Relaxed surfaces of Fe2PtPd (P4/mmm)

Miller indices refer to the conventional cell with roughly a = 3.8 Å, c = 3.7 Å. A slab's termination, or an adsorbate's site, needn't be the most stable one. Unless it was free, the lattice is the bulk crystal's, which may come from another functional.

A (111) slab (8 Fe, 4 Pd and 4 Pt atoms, net moment 27.7 μB), relaxed in RPBE:
16
Lattice="5.4254 0 0 2.6307 4.7449 0 0 0 20.9554" pbc="T T F"
Pd 3.952 2.328 7.123
Fe 6.697 2.342 7.182
Fe 5.295 4.721 7.182
Pt 7.962 4.69 7.202
Pt 5.459 3.215 9.334
Pd 1.423 0.838 9.368
Fe 4.132 0.868 9.379
Fe 2.762 3.193 9.379
Pt 2.762 1.627 11.621
Fe 5.458 1.648 11.576
Fe 4.088 3.974 11.576
Pd 6.797 4.004 11.588
Fe 2.925 0.12 13.773
Pt 0.258 0.152 13.754
Fe 1.523 2.5 13.773
Pd 4.268 2.514 13.833

A (111) slab with O added as an adsorbate (24 Fe, 1 O, 12 Pd and 12 Pt atoms, net moment 84.2 μB), relaxed in RPBE with the first 24 atoms held:
49
Lattice="8.056 4.7449 0 -0.1641 9.4899 0 0 0 20.9554" pbc="T T F"
Fe 1.271 2.342 5.932
Pd 3.952 2.328 5.873
Fe 5.295 4.721 5.932
Pd 1.158 7.073 5.873
Fe 3.902 7.087 5.932
Pd 6.583 7.073 5.873
Fe 2.5 9.466 5.932
Fe 7.926 9.466 5.932
Fe 6.533 11.832 5.932
Pt 2.537 4.69 5.952
Pt 7.962 4.69 5.952
Pt 5.168 9.435 5.952
Pd 1.423 0.838 8.118
Pt 0.033 3.215 8.084
Fe 2.762 3.193 8.129
Pt 5.459 3.215 8.084
Fe 1.338 5.612 8.129
Pd 4.053 5.583 8.118
Fe 6.763 5.612 8.129
Fe -0.032 7.938 8.129
Fe 5.393 7.938 8.129
Pt 2.664 7.96 8.084
Pd 6.684 10.328 8.118
Fe 3.968 10.357 8.129
Fe 0.021 1.651 10.296
Fe 4.077 3.97 10.294
Fe 2.654 6.386 10.294
Fe 1.288 8.691 10.29
Pd 4.001 8.749 10.332
Fe 6.715 8.708 10.296
Fe 5.267 11.147 10.29
Pd 6.633 13.492 10.332
Pt 2.73 1.609 10.419
Pd 1.361 3.997 10.388
Pt -0.064 6.352 10.419
Pt 5.402 6.378 10.383
Pt 0.169 9.651 12.45
Pt 5.563 9.703 12.45
Fe 5.642 4.86 12.539
Pt 3.023 4.976 12.464
Fe 4.191 7.322 12.539
Fe 1.621 2.519 12.647
Pd 4.327 2.553 12.552
Fe 0.194 4.941 12.647
Pd 6.859 7.235 12.583
Pd 1.536 7.291 12.552
Fe 2.859 9.621 12.572
Fe 6.842 12.07 12.572
O 0.426 3.447 13.757

A (111) slab with O added as an adsorbate (24 Fe, 1 O, 12 Pd and 12 Pt atoms, net moment 84.1 μB), relaxed in RPBE with the first 24 atoms held:
49
Lattice="8.056 4.7449 0 -0.1641 9.4899 0 0 0 20.9554" pbc="T T F"
Fe 1.271 2.342 5.932
Pd 3.952 2.328 5.873
Fe 5.295 4.721 5.932
Pd 1.158 7.073 5.873
Fe 3.902 7.087 5.932
Pd 6.583 7.073 5.873
Fe 2.5 9.466 5.932
Fe 7.926 9.466 5.932
Fe 6.533 11.832 5.932
Pt 2.537 4.69 5.952
Pt 7.962 4.69 5.952
Pt 5.168 9.435 5.952
Pd 1.423 0.838 8.118
Pt 0.033 3.215 8.084
Fe 2.762 3.193 8.129
Pt 5.459 3.215 8.084
Fe 1.338 5.612 8.129
Pd 4.053 5.583 8.118
Fe 6.763 5.612 8.129
Fe -0.032 7.938 8.129
Fe 5.393 7.938 8.129
Pt 2.664 7.96 8.084
Pd 6.684 10.328 8.118
Fe 3.968 10.357 8.129
Fe 0.033 1.621 10.307
Fe 4.069 3.965 10.284
Fe 2.65 6.377 10.281
Fe 1.27 8.733 10.307
Fe 6.698 8.715 10.281
Fe 5.277 11.126 10.284
Pt 2.752 1.621 10.409
Pd 1.345 3.986 10.381
Pd 6.789 3.999 10.365
Pt -0.036 6.366 10.371
Pt 5.386 6.372 10.371
Pd 3.975 8.734 10.381
Pt 0.187 0.11 12.536
Pd 4.42 2.603 12.527
Pt 2.965 4.951 12.472
Fe 5.599 4.968 12.55
Pd 1.586 7.303 12.523
Pd 6.992 7.336 12.523
Pt 5.604 9.683 12.472
Fe 6.896 11.977 12.55
Fe 1.642 2.612 12.648
Fe 0.219 4.959 12.588
Fe 4.279 7.277 12.588
Fe 2.916 9.66 12.648
O 1.763 1.038 13.705

A (111) slab (24 Fe, 12 Pd and 12 Pt atoms, net moment 83.7 μB), relaxed in RPBE with the first 24 atoms held:
48
Lattice="8.056 4.7449 0 -0.1641 9.4899 0 0 0 20.9554" pbc="T T F"
Fe 1.271 2.342 5.932
Pd 3.952 2.328 5.873
Fe 5.295 4.721 5.932
Pd 1.158 7.073 5.873
Fe 3.902 7.087 5.932
Pd 6.583 7.073 5.873
Fe 2.5 9.466 5.932
Fe 7.926 9.466 5.932
Fe 6.533 11.832 5.932
Pt 2.537 4.69 5.952
Pt 7.962 4.69 5.952
Pt 5.168 9.435 5.952
Pd 1.423 0.838 8.118
Pt 0.033 3.215 8.084
Fe 2.762 3.193 8.129
Pt 5.459 3.215 8.084
Fe 1.338 5.612 8.129
Pd 4.053 5.583 8.118
Fe 6.763 5.612 8.129
Fe -0.032 7.938 8.129
Fe 5.393 7.938 8.129
Pt 2.664 7.96 8.084
Pd 6.684 10.328 8.118
Fe 3.968 10.357 8.129
Fe 0.025 1.642 10.326
Pd 1.362 3.998 10.339
Fe 4.079 3.97 10.326
Pd 6.788 3.998 10.338
Fe 2.655 6.388 10.326
Fe 1.284 8.716 10.326
Pd 3.993 8.743 10.338
Fe 6.709 8.715 10.326
Fe 5.286 11.132 10.326
Pt 2.753 1.621 10.373
Pt -0.042 6.366 10.373
Pt 5.383 6.366 10.374
Pt 0.248 0.145 12.501
Fe 1.514 2.491 12.527
Fe 0.118 4.861 12.527
Pt 2.879 4.891 12.501
Fe 5.546 4.858 12.526
Fe 4.143 7.24 12.526
Fe 2.75 9.604 12.528
Pt 5.509 9.636 12.501
Fe 6.774 11.984 12.528
Pd 4.256 2.506 12.577
Pd 1.461 7.252 12.577
Pd 6.888 7.252 12.577
